Relaxed crystal structures

Ca2Ni5B4 (C2/m), relaxed in r2SCAN:
{"group": "C2/m", "cell": {"a": 9.708, "b": 4.966, "c": 6.68, "beta": 125.44}, "sites": [["Ca", "4i", 0.2796, 0, 0.8657], ["Ni", "2a", 0, 0, 0], ["Ni", "8j", 0.0812, 0.2456, 0.3823], ["B", "4i", 0.2215, 0, 0.3293], ["B", "4i", 0.4042, 0, 0.3596]]}

CaCo2RuB2 (Cmmm), relaxed in r2SCAN:
{"group": "Cmmm", "cell": {"a": 5.141, "b": 9.318, "c": 2.889}, "sites": [["Ca", "2a", 0, 0, 0], ["Ru", "2c", 0.5, 0, 0.5], ["Co", "4f", 0.25, 0.25, 0.5], ["B", "4i", 0, 0.3276, 0]]}

CaCo2RuB2 (Cmmm), no spin, relaxed in r2SCAN:
{"group": "Cmmm", "cell": {"a": 5.179, "b": 9.357, "c": 2.836}, "sites": [["Ca", "2a", 0, 0, 0], ["Ru", "2c", 0.5, 0, 0.5], ["Co", "4f", 0.25, 0.25, 0.5], ["B", "4i", 0, 0.3273, 0]]}

CaNi3B2 (P6422), relaxed in r2SCAN:
{"group": "P6_422", "cell": {"a": 5.021, "c": 8.846}, "sites": [["Ca", "3a", 0, 0, 0], ["Ni", "3d", 0.5, 0, 0.5], ["Ni", "6f", 0.5, 0, 0.1996], ["B", "6i", 0.3729, 0.7458, 0]]}

Ca3Co7Ni2B6 (Cmmm), relaxed in r2SCAN:
{"group": "Cmmm", "cell": {"a": 5.126, "b": 8.895, "c": 8.46}, "sites": [["Ca", "2a", 0, 0, 0], ["Ca", "4k", 0, 0, 0.3307], ["Co", "4l", 0, 0.5, 0.1653], ["Co", "8m", 0.25, 0.25, 0.1669], ["Co", "2c", 0.5, 0, 0.5], ["Ni", "4f", 0.25, 0.25, 0.5], ["B", "4i", 0, 0.3327, 0], ["B", "8n", 0, 0.3364, 0.3298]]}

Ca3Ni2Rh7B6 (Cmmm), no spin, relaxed in r2SCAN:
{"group": "Cmmm", "cell": {"a": 5.456, "b": 9.523, "c": 8.735}, "sites": [["Ca", "2a", 0, 0, 0], ["Ca", "4k", 0, 0, 0.3323], ["Rh", "4l", 0, 0.5, 0.1708], ["Rh", "8m", 0.25, 0.25, 0.1694], ["Rh", "2c", 0.5, 0, 0.5], ["Ni", "4f", 0.25, 0.25, 0.5], ["B", "4i", 0, 0.3351, 0], ["B", "8n", 0, 0.3274, 0.341]]}

CaRuRh2B2 (Cmmm), relaxed in r2SCAN:
{"group": "Cmmm", "cell": {"a": 5.578, "b": 9.565, "c": 5.856}, "sites": [["Ca", "4k", 0, 0, 0.2513], ["Rh", "2b", 0.5, 0, 0], ["Rh", "4e", 0.25, 0.25, 0], ["Rh", "2c", 0.5, 0, 0.5], ["Ru", "4f", 0.25, 0.25, 0.5], ["B", "8n", 0, 0.3298, 0.2519]]}
